Relaxed structures from a DFT study of an O vacancy holding one H in amorphous InGaZnO4 of low density (4.75 g/cm³)

They can include metastable forms and reference structures, such as a clean host or a free molecule. Learned potentials proposed many of the starting structures, and made any amorphous part.

A periodic cell (Ga24HIn24O95Zn24, charge +1), relaxed in r2SCAN:
168
Lattice="13.7055 0 0 0 13.7055 0 0 0 13.7055" pbc="T T T"
O 13.222 0.999 0.2
O 7.517 8.133 0.232
O 5.359 10.143 0.224
Ga 7.559 6.236 0.402
O 4.737 7.395 0.352
Ga 3.057 8.12 0.467
O 10.293 11.517 0.507
Zn 0.722 10.16 0.652
Ga 10.228 7.526 0.826
O 11.685 6.367 0.991
In 3.934 11.467 0.974
In 1.115 0.032 1.122
Zn 3.885 2.046 1.129
O 5.719 2.141 1.096
O 6.196 5.223 1.077
In 10.354 4.432 1.153
In 13.682 6.812 1.221
O 9.116 6.095 1.281
O 2.539 9.788 1.279
O 13.588 11.9 1.253
O 8.168 0.156 1.357
Ga 6.323 8.964 1.384
O 2.037 7.009 1.47
Zn 12.296 1.909 1.584
O 8.747 3.083 1.71
O 2.285 1.646 1.942
Zn 6.765 3.548 1.937
Zn 4.909 6.331 2.064
O 10.41 8.743 2.129
O 13.516 8.785 2.14
O 11.877 3.658 2.192
In 9.605 10.672 2.171
O 7.473 10.186 2.279
Ga 9.005 1.393 2.468
O 10.797 0.911 2.591
O 5.632 8.007 2.844
O 4.02 12.015 2.932
O 3.647 5.218 2.956
O 0.348 5.79 3.092
Zn 1.622 9.033 3.056
Ga 2.153 6.203 3.24
Ga 11.963 8.809 3.22
In 13.321 11.816 3.333
O 1.306 13.28 3.329
O 13.297 1.793 3.39
O 11.586 10.627 3.491
O 6.27 3.804 3.771
In 13.068 4.051 3.817
In 1.644 1.642 3.928
O 1.24 10.655 4.029
O 9.01 11.504 4.034
Ga 2.486 11.975 3.968
Ga 11.826 0.937 4.146
O 2.57 7.785 4.116
Ga 7.441 10.423 4.11
O 8.388 1.204 4.202
Zn 4.77 4.728 4.444
Zn 5.07 12.793 4.363
O 1.212 3.588 4.637
Ga 5.669 8.058 4.72
O 12.249 12.945 4.703
O 11.864 7.989 4.776
O 5.628 0.826 4.917
Zn 10.786 11.661 4.956
O 6.54 11.758 5.068
In 7.058 2.594 5.159
O 7.18 9.024 5.189
In 8.1 13.176 5.231
O 11.949 4.715 5.445
O 5.477 6.387 5.46
O 3.335 12.53 5.481
O 11.419 1.725 5.71
O 2.691 1.82 5.839
O 4.579 9.162 5.762
In 12.743 6.633 5.925
O 3.526 4.667 5.981
Ga 4.448 1.413 6.181
In 2.681 8.357 6.184
Ga 2.074 3.607 6.254
O 1.052 7.032 6.326
O 9.889 12.579 6.421
O 8.494 3.104 6.527
In 10.565 3.478 6.522
O 5.536 2.832 6.701
Zn 6.018 10.14 6.684
Ga 4.514 5.889 6.945
Zn 11.08 0.363 7.066
Ga 3.125 11.749 7.112
O 2.221 10.114 7.27
O 7.533 13.653 7.285
O 4.504 0.436 7.75
O 1.22 4.049 7.807
O 3.373 7.031 7.842
O 4.852 11.507 7.807
Zn 8.792 11.867 7.81
O 7.452 10.546 7.905
Zn 8.311 1.675 7.99
O 10.22 4.982 8.008
O 12.821 6.426 8.004
Ga 5.96 13.003 7.991
O 10.279 1.902 8.087
In 1.23 6.168 8.216
O 2.045 12.563 8.427
Ga 5.52 3.296 8.473
O 5.247 5.14 8.489
O 11.85 13.295 8.752
Zn 8.796 4.176 8.929
In 2.905 0.821 9.102
Ga 11.638 5.547 9.051
Zn 0.129 13.246 9.124
O 0.904 1.316 9.245
O 7.213 2.965 9.161
Zn 0.153 3.06 9.17
In 1.676 10.435 9.261
O 4.077 2.622 9.461
Zn 10.77 1.131 9.74
Zn 7.696 10.094 9.712
O 9.184 11.743 9.779
O 6.37 12.702 9.791
O 12.455 4.115 9.897
In 4.038 6.055 9.962
O 13.591 11.391 9.956
Zn 4.615 11.908 10.02
O 1.984 6.111 10.133
In 11.319 11.783 10.117
O 8.766 0.859 10.159
O 0.735 8.802 10.228
O 8.651 8.55 10.408
O 3.444 10.506 10.372
O 11.215 6.681 10.469
O 11.447 9.725 10.577
Ga 8.002 12.979 10.604
O 9.26 3.648 10.702
O 3.647 13.463 10.744
O 5.246 7.477 10.91
Ga 10.37 8.276 10.932
Ga 7.986 2.377 11.041
Ga 13.247 9.855 11.107
O 11.88 1.618 11.169
Zn 11.114 3.393 11.242
O 6.42 10.005 11.348
In 4.503 2.79 11.499
Zn 1.3 7.345 11.462
In 4.373 9.196 11.603
O 6.311 1.839 11.689
O 4.306 4.798 11.653
In 7.209 7.932 11.736
O 11.955 12.505 11.955
O 7.202 5.958 12.332
In 11.857 6.123 12.422
O 2.643 8.439 12.436
O 7.859 12.744 12.439
Ga 3.632 13.627 12.537
Ga 11.913 0.548 12.631
O 10.383 7.765 12.726
O 0.072 6.711 12.805
Zn 6.474 11.385 12.776
O 3.455 1.707 12.903
O 8.578 1.843 12.86
O 11.111 4.284 12.931
Zn 5.242 5.857 12.876
O 13.241 9.957 12.911
O 5.191 12.889 13.359
H 8.732 2.515 13.549
In 6.708 0.806 13.568
Zn 12.091 11.386 13.569
In 9.654 13.468 13.618
O 2.507 12.671 13.681

A periodic cell (Ga24HIn24O95Zn24, charge +1), relaxed in HSE06:
168
Lattice="13.7055 0 0 0 13.7055 0 0 0 13.7055" pbc="T T T"
O 2.504 12.683 0
O 13.192 0.99 0.22
O 7.518 8.151 0.248
O 4.738 7.355 0.307
Ga 7.579 6.268 0.408
Ga 3.099 8.136 0.395
O 5.482 10.234 0.422
Zn 0.741 10.197 0.634
O 10.309 11.512 0.563
Ga 10.283 7.524 0.849
O 11.724 6.36 0.994
In 3.952 11.484 0.984
In 1.102 0.045 1.12
Zn 3.858 2.064 1.105
O 5.699 2.147 1.07
O 6.233 5.231 1.083
In 10.353 4.431 1.155
In 0.008 6.823 1.187
O 2.57 9.8 1.209
O 9.144 6.106 1.263
O 13.593 11.909 1.265
O 8.153 0.162 1.357
O 2.058 7.067 1.432
Ga 6.431 9.018 1.471
Zn 12.278 1.907 1.615
O 8.756 3.072 1.702
O 2.262 1.658 1.935
Zn 6.765 3.536 1.931
Zn 4.942 6.378 2.046
O 13.54 8.773 2.139
O 11.848 3.661 2.218
O 10.474 8.731 2.153
In 9.7 10.659 2.244
O 7.622 10.137 2.382
Ga 9.002 1.387 2.471
O 10.788 0.912 2.628
O 3.677 5.256 2.928
O 5.691 8.016 2.866
O 4.016 12.067 2.92
O 0.392 5.753 3.006
Zn 1.664 9.05 3.006
Ga 2.173 6.221 3.182
Ga 12.018 8.791 3.247
In 13.34 11.825 3.336
O 1.295 13.309 3.327
O 13.278 1.815 3.414
O 11.643 10.606 3.54
O 6.272 3.781 3.766
In 13.061 4.09 3.808
In 1.621 1.669 3.912
O 1.274 10.679 3.974
Ga 2.493 12.022 3.955
O 2.548 7.784 4.103
O 9.089 11.487 4.104
Ga 11.827 0.945 4.175
O 8.359 1.173 4.193
Ga 7.531 10.404 4.193
Zn 4.782 4.736 4.419
Zn 5.105 12.776 4.358
O 1.185 3.597 4.637
Ga 5.705 8.043 4.743
O 12.273 12.951 4.704
O 11.867 7.969 4.795
O 5.596 0.833 4.903
Zn 10.849 11.649 5.024
In 7.035 2.562 5.146
O 6.595 11.768 5.055
In 8.155 13.162 5.247
O 7.198 9.012 5.255
O 11.943 4.723 5.449
O 5.503 6.369 5.463
O 3.346 12.538 5.471
O 11.403 1.726 5.734
O 2.676 1.829 5.811
O 4.586 9.125 5.768
O 3.535 4.652 5.958
In 12.709 6.636 5.976
Ga 4.422 1.4 6.168
Ga 2.073 3.613 6.232
In 2.67 8.351 6.157
O 1.01 7.071 6.335
O 8.49 3.084 6.48
In 10.542 3.485 6.518
O 9.901 12.574 6.468
O 5.533 2.795 6.703
Zn 6.007 10.106 6.717
Ga 4.508 5.88 6.926
Zn 11.061 0.383 7.103
Ga 3.117 11.755 7.093
O 2.199 10.124 7.214
O 7.524 13.648 7.278
O 4.478 0.432 7.745
O 1.235 4.062 7.792
O 3.353 7.022 7.782
O 4.848 11.516 7.771
Zn 8.773 11.857 7.837
O 7.447 10.521 7.931
Zn 8.291 1.694 7.968
O 10.219 4.974 8.019
O 12.828 6.413 8.035
Ga 5.947 13.01 7.976
O 10.252 1.923 8.104
In 1.248 6.172 8.189
O 2.02 12.572 8.389
Ga 5.517 3.275 8.461
O 5.213 5.109 8.47
O 11.817 13.301 8.787
Zn 8.799 4.192 8.972
In 2.884 0.814 9.092
Ga 11.63 5.548 9.072
Zn 0.096 13.269 9.128
O 0.902 1.327 9.243
O 7.211 2.972 9.153
Zn 0.166 3.087 9.163
In 1.595 10.442 9.172
O 4.078 2.601 9.459
Zn 7.692 10.068 9.732
Zn 10.725 1.135 9.763
O 9.166 11.742 9.805
O 6.35 12.696 9.776
O 12.45 4.116 9.908
O 13.557 11.39 9.921
In 4.048 5.972 9.972
Zn 4.573 11.945 9.997
O 2.01 6.12 10.098
In 11.293 11.782 10.135
O 8.738 0.845 10.181
O 0.719 8.822 10.207
O 3.379 10.532 10.238
O 11.182 6.679 10.485
O 8.619 8.566 10.507
O 11.431 9.726 10.577
Ga 7.969 12.971 10.617
O 9.248 3.632 10.729
O 5.269 7.465 10.734
O 3.601 13.471 10.746
Ga 10.352 8.28 10.968
Ga 7.979 2.361 11.057
Ga 13.233 9.867 11.094
O 11.84 1.609 11.196
Zn 11.117 3.396 11.271
In 4.291 9.13 11.315
Zn 1.291 7.345 11.426
O 6.308 9.984 11.363
In 4.496 2.752 11.484
O 6.3 1.826 11.688
O 4.323 4.755 11.665
In 7.121 7.952 11.772
O 11.959 12.499 11.951
O 7.182 5.99 12.346
In 11.861 6.133 12.429
O 2.685 8.426 12.36
O 7.837 12.715 12.445
Ga 3.605 13.628 12.54
Ga 11.879 0.533 12.648
O 0.078 6.702 12.78
O 10.446 7.792 12.757
Zn 6.455 11.355 12.814
O 3.428 1.71 12.884
O 8.539 1.84 12.878
O 11.108 4.312 12.942
Zn 5.258 5.751 12.943
O 13.26 9.979 12.892
O 5.166 12.902 13.338
In 6.692 0.799 13.572
H 8.704 2.496 13.575
Zn 12.091 11.388 13.569
In 9.628 13.431 13.637

A periodic cell (Ga24HIn24O95Zn24, charge +1), relaxed in r2SCAN:
168
Lattice="13.7055 0 0 0 13.7055 0 0 0 13.7055" pbc="T T T"
In 6.983 1.494 0.147
O 7.52 8.235 0.171
O 2.343 12.704 0.178
Zn 1.115 10.959 0.29
Ga 7.653 6.409 0.385
Ga 3.128 8.317 0.395
O 10.342 11.611 0.627
O 4.871 7.983 0.711
H 13.095 1.308 0.758
Ga 10.382 7.489 0.846
O 8.628 0.513 0.946
O 11.797 6.271 0.937
In 4.027 11.457 0.874
O 6.317 5.262 0.979
Zn 3.804 2.11 1.144
In 10.368 4.409 1.11
In 0.057 6.942 1.112
O 5.919 10.66 1.067
O 2.51 9.957 1.185
In 0.961 0.257 1.295
O 9.191 6.127 1.292
O 2.148 7.062 1.272
O 13.468 12.153 1.317
O 5.63 2.323 1.397
Ga 6.414 8.928 1.566
Zn 12.316 1.942 1.943
O 8.768 3.149 1.903
Zn 5.005 6.439 1.936
O 2.203 1.796 2.061
Zn 6.834 3.768 2.142
O 10.62 8.742 2.095
O 13.5 8.74 2.208
In 9.707 10.617 2.269
O 11.81 3.698 2.352
Ga 9.18 1.454 2.523
O 7.872 9.716 2.566
O 3.909 12.353 2.747
O 10.902 0.923 2.872
O 0.542 5.782 2.868
Zn 1.575 9.188 2.892
O 3.813 5.371 2.993
O 6.061 7.727 3.021
Ga 2.288 6.351 3.056
Ga 12.042 8.837 3.322
In 13.239 11.906 3.407
O 1.165 13.435 3.423
O 11.558 10.676 3.571
In 13.325 4.179 3.734
O 13.306 1.957 3.754
Ga 2.437 12.118 3.815
O 1.218 10.784 3.909
O 6.353 3.889 3.956
O 2.516 7.934 3.956
O 8.993 11.62 4.046
In 1.733 1.688 4.102
O 8.373 1.194 4.185
Ga 7.581 10.332 4.245
Zn 5.035 12.739 4.27
Ga 11.875 1.014 4.488
Zn 4.848 4.889 4.529
O 1.447 3.678 4.7
Ga 5.951 7.901 4.839
O 6.462 11.654 4.923
O 12.253 12.985 4.904
O 5.758 0.741 4.977
O 11.919 8.174 4.959
Zn 10.698 11.799 5.016
O 12.133 4.98 5.219
In 7.189 2.638 5.252
In 7.867 13.183 5.253
O 3.273 12.594 5.361
O 7.315 9.032 5.476
O 4.659 8.973 5.629
O 5.733 6.297 5.709
O 2.875 1.801 5.985
O 11.304 1.849 5.994
In 10.665 3.858 6.037
In 12.91 6.8 5.986
In 2.744 8.32 6.044
O 3.898 4.47 6.219
O 1.237 6.842 6.206
Ga 4.616 1.177 6.338
Ga 2.299 3.625 6.323
O 9.687 12.664 6.436
O 8.676 3.466 6.46
Zn 5.962 10.002 6.685
Ga 2.974 11.687 6.923
O 2.01 10.062 7.04
O 5.923 2.424 7.075
Ga 4.659 5.907 7.14
Zn 10.67 0.479 7.228
O 7.195 13.385 7.337
O 4.625 11.188 7.495
O 4.397 0.098 7.797
O 1.37 4.058 7.833
O 3.414 7.079 7.76
O 10.663 4.758 7.902
Zn 8.652 11.988 7.909
O 13.047 6.52 8.062
O 7.115 10.799 8.134
Zn 7.447 1.359 8.19
In 1.464 6.173 8.21
Ga 5.805 12.39 8.166
O 1.762 12.527 8.174
O 9.376 1.451 8.353
Zn 9.267 3.513 8.408
Ga 5.37 3.227 8.675
O 5.248 5.049 8.704
Zn 13.623 13.239 8.818
O 11.647 13.362 8.796
In 2.705 0.717 8.85
Ga 11.845 5.57 9.039
O 0.729 1.278 9.135
Zn 0.235 3.108 9.103
In 1.546 10.448 9.058
O 3.862 2.462 9.419
O 6.757 2.433 9.708
O 9.179 11.746 9.743
Zn 7.797 10.245 9.894
O 13.41 11.482 9.949
Zn 10.216 0.9 9.965
O 12.662 4.189 9.992
O 3.331 10.644 10.038
In 11.196 11.665 10.009
O 5.936 12.725 9.989
O 2.113 6.061 10.197
O 0.72 8.869 10.184
O 9.444 3.485 10.307
In 4.133 5.752 10.39
O 11.23 6.635 10.433
O 8.674 8.538 10.393
O 11.449 9.693 10.705
O 3.17 0.092 10.848
Zn 4.229 12.164 10.834
O 5.166 7.436 10.88
Ga 10.352 8.208 10.95
O 11.619 1.575 11.084
Ga 8.056 2.645 11.068
Zn 11.219 3.464 11.131
Ga 13.253 9.896 11.104
Ga 7.062 13.406 11.224
O 8.637 0.774 11.287
In 4.289 9.311 11.261
O 6.429 9.806 11.293
In 4.445 2.108 11.415
Zn 1.38 7.4 11.407
O 4.723 4.18 11.64
In 7.118 7.842 11.631
Ga 12.63 0.363 11.831
O 11.397 12.697 12.069
O 5.892 0.776 12.213
O 7.543 5.958 12.294
O 2.732 8.456 12.341
In 11.906 6.09 12.387
Ga 2.328 0.221 12.452
O 4.461 11.225 12.527
O 7.707 12.22 12.468
O 0.494 0.364 12.603
O 7.496 3.128 12.705
Zn 6.201 4.607 12.728
O 0.06 6.874 12.7
O 10.513 7.754 12.745
O 13.438 10.402 12.831
O 11.097 4.245 12.863
Zn 6.435 10.864 12.932
O 3.175 1.746 13.035
In 9.468 13.023 13.111
Zn 12.1 11.434 13.694

A periodic cell (Ga24HIn24O95Zn24, charge +1), relaxed in HSE06:
168
Lattice="13.7055 0 0 0 13.7055 0 0 0 13.7055" pbc="T T T"
Zn 12.091 11.44 0.009
In 6.985 1.506 0.125
O 7.505 8.236 0.167
O 2.337 12.723 0.18
Zn 1.111 10.986 0.278
Ga 7.66 6.419 0.379
Ga 3.13 8.322 0.392
O 10.326 11.593 0.65
O 4.864 7.996 0.73
H 13.146 1.3 0.78
O 8.621 0.528 0.925
O 11.806 6.283 0.941
Ga 10.398 7.495 0.852
In 4.019 11.448 0.875
O 6.332 5.273 0.978
Zn 3.801 2.124 1.134
In 10.381 4.421 1.115
In 0.067 6.918 1.122
O 5.905 10.66 1.067
O 2.5 9.962 1.166
In 0.976 0.252 1.322
O 9.205 6.131 1.268
O 2.147 7.088 1.285
O 13.465 12.163 1.333
O 5.637 2.326 1.369
Ga 6.413 8.935 1.568
Zn 12.326 1.962 1.949
O 8.787 3.153 1.893
Zn 5.023 6.449 1.937
O 2.22 1.781 2.077
Zn 6.843 3.767 2.135
O 10.614 8.729 2.121
O 13.489 8.689 2.241
O 11.83 3.723 2.341
In 9.716 10.599 2.294
Ga 9.177 1.458 2.514
O 7.867 9.737 2.561
O 3.896 12.35 2.736
O 0.575 5.734 2.834
O 10.9 0.949 2.866
Zn 1.567 9.181 2.888
O 3.827 5.389 2.997
O 6.068 7.743 3.031
Ga 2.297 6.352 3.052
Ga 12.035 8.82 3.348
In 13.242 11.905 3.412
O 1.163 13.444 3.437
O 11.579 10.664 3.578
In 13.316 4.195 3.749
O 13.302 1.97 3.761
Ga 2.435 12.125 3.816
O 1.218 10.793 3.886
O 6.368 3.873 3.952
O 2.491 7.924 3.972
In 1.722 1.703 4.099
O 9.014 11.591 4.062
O 8.36 1.178 4.169
Ga 7.578 10.331 4.244
Zn 5.035 12.752 4.254
Ga 11.873 1.021 4.481
Zn 4.871 4.885 4.524
O 1.421 3.675 4.713
Ga 5.959 7.892 4.849
O 6.48 11.679 4.878
O 12.247 12.99 4.884
O 5.754 0.75 4.974
O 11.892 8.165 4.985
Zn 10.711 11.782 5.032
In 7.192 2.626 5.244
O 12.121 4.988 5.226
In 7.881 13.173 5.245
O 3.275 12.574 5.357
O 7.308 9.04 5.477
O 5.755 6.287 5.717
O 4.658 8.934 5.655
O 2.883 1.811 5.948
O 11.3 1.857 5.983
In 10.662 3.86 6.045
In 12.874 6.809 6.027
In 2.733 8.315 6.048
O 3.892 4.477 6.198
O 1.192 6.891 6.235
Ga 4.612 1.18 6.329
Ga 2.304 3.624 6.312
O 8.68 3.457 6.439
O 9.685 12.668 6.434
Zn 5.952 9.969 6.714
Ga 2.978 11.681 6.924
O 5.917 2.425 7.066
Ga 4.66 5.897 7.129
O 2.021 10.057 7.051
Zn 10.671 0.485 7.23
O 7.194 13.377 7.327
O 4.633 11.199 7.484
O 3.403 7.058 7.732
O 4.386 0.103 7.786
O 1.387 4.067 7.824
O 10.651 4.775 7.895
Zn 8.649 11.973 7.902
O 13.04 6.504 8.083
O 7.109 10.793 8.141
Zn 7.457 1.359 8.167
In 1.462 6.17 8.201
Ga 5.809 12.391 8.164
O 1.776 12.508 8.183
O 9.383 1.465 8.347
Zn 9.264 3.528 8.414
Ga 5.374 3.217 8.674
O 5.222 5.035 8.698
Zn 13.629 13.24 8.804
O 11.65 13.359 8.8
In 2.719 0.694 8.871
O 0.754 1.273 9.098
Zn 0.251 3.105 9.086
Ga 11.835 5.557 9.053
In 1.557 10.441 9.06
O 3.886 2.434 9.436
O 6.789 2.463 9.671
O 9.203 11.713 9.723
Zn 7.809 10.226 9.89
O 13.405 11.482 9.941
Zn 10.203 0.915 9.97
O 12.654 4.164 9.973
O 3.339 10.624 10.035
In 11.204 11.663 9.998
O 5.924 12.732 9.987
O 2.129 6.075 10.177
O 0.728 8.89 10.204
O 9.458 3.476 10.314
In 4.136 5.759 10.383
O 8.682 8.52 10.404
O 11.237 6.627 10.452
O 11.454 9.693 10.693
Zn 4.217 12.154 10.843
O 3.147 0.075 10.863
O 5.176 7.437 10.851
Ga 10.363 8.206 10.955
O 11.604 1.566 11.103
Ga 8.056 2.647 11.053
Ga 13.25 9.915 11.102
Zn 11.231 3.46 11.153
Ga 7.038 13.427 11.222
O 8.608 0.779 11.267
In 4.298 9.302 11.252
O 6.43 9.794 11.298
In 4.42 2.136 11.433
Zn 1.383 7.395 11.41
O 4.712 4.198 11.643
In 7.114 7.838 11.62
Ga 12.593 0.356 11.867
O 11.361 12.696 12.089
O 5.877 0.81 12.201
O 7.537 5.972 12.292
O 2.769 8.424 12.333
In 11.914 6.103 12.403
Ga 2.299 0.237 12.453
O 4.449 11.212 12.533
O 7.682 12.245 12.469
O 0.471 0.355 12.594
O 7.486 3.129 12.683
Zn 6.204 4.616 12.728
O 0.076 6.839 12.716
O 10.541 7.775 12.754
O 13.429 10.42 12.827
O 11.115 4.264 12.877
Zn 6.424 10.864 12.931
O 3.146 1.764 13.027
In 9.443 12.987 13.137

A periodic cell (Ga24HIn24O95Zn24, charge +1), relaxed in r2SCAN:
168
Lattice="13.7055 0 0 0 13.7055 0 0 0 13.7055" pbc="T T T"
Zn 12.096 11.499 0.016
In 6.933 1.497 0.076
O 7.553 8.246 0.183
O 2.349 12.685 0.184
Zn 1.131 10.99 0.266
Ga 7.612 6.422 0.369
Ga 3.137 8.294 0.362
O 4.884 7.973 0.689
O 10.334 11.562 0.724
O 11.768 6.235 0.84
Ga 10.367 7.499 0.768
In 4.033 11.436 0.873
O 8.521 0.548 0.999
O 6.308 5.254 0.957
In 0.058 6.862 1.088
O 5.941 10.656 1.062
Zn 3.812 2.122 1.196
O 9.178 6.139 1.249
O 2.147 7.036 1.24
O 2.507 9.928 1.152
In 10.333 4.454 1.264
In 0.991 0.218 1.408
Zn 11.924 1.622 1.367
O 5.646 2.333 1.387
O 13.471 12.141 1.378
Ga 6.423 8.931 1.571
O 12.014 3.5 1.832
Zn 4.99 6.434 1.918
O 8.78 3.21 2.019
Zn 6.808 3.775 2.141
O 10.632 8.693 2.058
O 2.263 1.72 2.151
O 13.502 8.636 2.199
In 9.724 10.554 2.347
Ga 9.077 1.456 2.562
O 7.867 9.694 2.617
O 10.802 0.914 2.801
O 0.557 5.626 2.791
Zn 1.595 9.109 2.823
O 3.944 12.233 2.789
O 3.807 5.297 2.919
Ga 2.284 6.279 3.009
O 6.044 7.714 3.008
Ga 12.04 8.728 3.31
O 13.344 1.72 3.355
In 13.28 11.775 3.444
In 13.331 3.909 3.459
O 1.236 13.288 3.497
O 11.582 10.554 3.651
O 2.534 7.858 3.903
O 1.253 10.642 3.946
Ga 2.493 11.961 3.876
O 6.354 3.883 3.959
O 9.014 11.576 4.112
O 8.358 1.188 4.241
In 1.735 1.526 4.169
Ga 11.918 0.961 4.295
Ga 7.586 10.311 4.297
Zn 5.057 12.713 4.298
Zn 4.83 4.872 4.484
O 1.263 3.463 4.754
Ga 5.907 7.908 4.824
O 12.253 12.948 4.814
O 12.106 4.781 4.929
O 11.887 7.914 4.867
O 5.764 0.709 4.994
O 6.488 11.642 4.988
Zn 10.721 11.777 5.053
In 7.173 2.64 5.274
In 7.893 13.169 5.315
O 3.313 12.513 5.4
O 7.286 8.996 5.505
O 4.626 9.012 5.585
O 5.679 6.292 5.666
In 12.986 6.547 5.788
O 11.4 1.775 5.853
O 2.893 1.758 6.017
In 10.701 3.747 5.976
In 2.721 8.312 5.992
O 3.814 4.482 6.13
O 1.293 6.726 6.093
Ga 2.257 3.572 6.296
Ga 4.642 1.159 6.364
O 8.709 3.417 6.466
O 9.734 12.688 6.468
Zn 5.968 10.008 6.687
Ga 3.026 11.647 6.988
O 5.91 2.444 7.052
Ga 4.603 5.881 7.087
O 2.036 10.03 7.071
Zn 10.766 0.503 7.213
O 7.254 13.433 7.396
O 4.676 11.155 7.572
O 3.401 7.094 7.718
O 4.436 0.065 7.813
O 1.389 4.055 7.823
O 10.766 4.705 7.817
O 13.078 6.485 7.91
Zn 8.74 12.033 7.976
In 1.481 6.166 8.148
O 7.185 10.842 8.126
Zn 7.607 1.407 8.194
Ga 5.859 12.392 8.202
O 1.81 12.503 8.212
O 9.544 1.524 8.394
Zn 9.317 3.561 8.413
Ga 5.408 3.227 8.673
O 5.202 5.045 8.652
O 11.65 13.385 8.842
In 2.734 0.681 8.854
Ga 11.896 5.597 8.947
Zn 13.617 13.302 9.029
O 0.781 1.306 9.086
Zn 0.285 3.118 9.112
In 1.536 10.465 9.079
O 3.916 2.424 9.41
O 6.891 2.553 9.616
O 9.198 11.789 9.825
Zn 7.821 10.282 9.894
Zn 10.374 0.883 10.022
O 12.729 4.265 9.972
O 13.43 11.51 10
O 5.934 12.709 10.03
O 2.122 6.073 10.148
O 3.309 10.692 10.085
O 0.692 8.881 10.203
In 11.219 11.796 10.208
O 9.472 3.66 10.329
O 11.263 6.682 10.337
O 8.678 8.543 10.335
In 4.148 5.795 10.351
O 11.445 9.753 10.75
O 5.195 7.479 10.824
O 3.061 0.132 10.923
Zn 11.278 3.397 10.92
Ga 10.361 8.26 10.871
Zn 4.185 12.236 10.894
Ga 8.119 2.694 11.043
Ga 13.259 9.937 11.132
O 8.657 0.846 11.2
O 11.756 1.576 11.182
In 4.323 9.354 11.249
Ga 7.114 13.456 11.183
O 6.479 9.834 11.312
In 4.367 2.14 11.43
Zn 1.407 7.413 11.365
O 4.735 4.21 11.597
In 7.138 7.862 11.603
O 5.894 0.85 12.112
O 11.345 12.794 12.236
O 7.541 5.978 12.277
In 11.94 6.171 12.268
O 2.775 8.43 12.304
Ga 2.205 0.318 12.535
O 4.489 11.23 12.533
O 7.682 12.349 12.539
O 7.561 3.153 12.703
Zn 6.222 4.595 12.687
O 0.109 6.805 12.674
O 10.492 7.716 12.661
Ga 12.268 0.789 12.75
O 11.256 4.182 12.821
O 13.416 10.4 12.874
Zn 6.461 10.918 12.933
O 0.438 0.614 13.013
O 3.181 1.79 13.089
H 12.031 3.79 13.261
In 9.465 13.018 13.266
